Relaxed surfaces of Sc2SbS (Pnma)

Miller indices refer to the conventional cell with roughly a = 6.7 Å, b = 4.0 Å, c = 13.2 Å. A slab's termination, or an adsorbate's site, needn't be the most stable one. Unless it was free, the lattice is the bulk crystal's, which may come from another functional.

A (013) slab with O added as an adsorbate (1 O, 12 S, 12 Sb and 24 Sc atoms), relaxed in r2SCAN with the first 24 atoms held:
49
Lattice="6.6958 0 0 0 17.8335 0 0 0 23.4213" pbc="T T F"
S 0.655 2.034 6.235
S 2.692 10.951 6.235
Sb 0.662 6.063 6.869
Sb 2.686 14.98 6.869
Sc 1.595 8.856 7.039
Sc 1.753 17.772 7.039
Sc 2.236 3.498 7.505
Sc 5.79 3.615 7.548
Sc 1.112 12.415 7.505
Sc 4.254 12.531 7.548
Sb 4.047 1.218 7.972
Sb 5.997 10.135 7.972
Sc 5.121 7.247 8.362
Sc 4.923 16.164 8.362
S 3.955 4.993 8.732
S 6.088 13.909 8.732
S 2.899 8.379 9.135
S 0.449 17.296 9.135
Sc 1.804 6.099 9.732
Sc 1.544 15.015 9.732
Sb 0.616 3.329 9.927
Sb 2.732 12.246 9.927
Sc 2.245 0.811 10.4
Sc 1.103 9.728 10.4
Sc 5.623 0.999 10.521
Sc 4.447 9.928 10.512
Sb 6.085 7.436 10.996
Sb 3.954 16.332 10.994
Sc 4.938 4.685 11.161
Sc 5.136 13.56 11.184
S 3.849 2.412 11.624
S 6.241 11.278 11.781
S 2.754 5.745 12.172
S 0.59 14.657 12.194
Sc 1.763 12.406 12.556
Sb 0.579 0.606 12.938
Sb 2.662 9.516 12.94
Sc 1.78 3.386 12.996
Sc 0.921 7.139 13.372
Sc 4.479 7.226 13.444
Sc 2.386 16.092 13.36
Sc 5.557 16.175 13.429
Sc 4.939 10.813 13.878
Sb 6.044 4.745 14.002
Sb 3.986 13.589 14.032
Sc 4.53 2.101 14.069
O 2.918 2.962 14.431
S 6.051 8.728 14.678
S 3.952 17.51 14.734

A (013) slab (12 S, 12 Sb and 24 Sc atoms), relaxed in r2SCAN with the first 24 atoms held:
48
Lattice="6.6958 0 0 0 17.8335 0 0 0 23.4213" pbc="T T F"
S 0.655 2.034 6.235
S 2.692 10.951 6.235
Sb 0.662 6.063 6.869
Sb 2.686 14.98 6.869
Sc 1.595 8.856 7.039
Sc 1.753 17.772 7.039
Sc 2.236 3.498 7.505
Sc 5.79 3.615 7.548
Sc 1.112 12.415 7.505
Sc 4.254 12.531 7.548
Sb 4.047 1.218 7.972
Sb 5.997 10.135 7.972
Sc 5.121 7.247 8.362
Sc 4.923 16.164 8.362
S 3.955 4.993 8.732
S 6.088 13.909 8.732
S 2.899 8.379 9.135
S 0.449 17.296 9.135
Sc 1.804 6.099 9.732
Sc 1.544 15.015 9.732
Sb 0.616 3.329 9.927
Sb 2.732 12.246 9.927
Sc 2.245 0.811 10.4
Sc 1.103 9.728 10.4
Sc 5.594 1.01 10.516
Sc 4.45 9.929 10.52
Sb 6.081 7.413 10.993
Sb 3.965 16.327 10.993
Sc 4.895 4.643 11.188
Sc 5.152 13.554 11.189
S 3.803 2.362 11.782
S 6.247 11.275 11.788
S 2.744 5.748 12.185
S 0.608 14.661 12.189
Sc 1.577 3.492 12.557
Sc 1.773 12.408 12.56
Sb 0.698 0.601 12.944
Sb 2.653 9.522 12.947
Sc 0.912 7.128 13.369
Sc 4.465 7.241 13.418
Sc 2.442 16.041 13.37
Sc 5.585 16.156 13.413
Sc 5.111 1.888 13.88
Sc 4.944 10.798 13.885
Sb 6.041 4.681 14.043
Sb 4.011 13.592 14.048
S 6.048 8.705 14.682
S 4.007 17.625 14.68
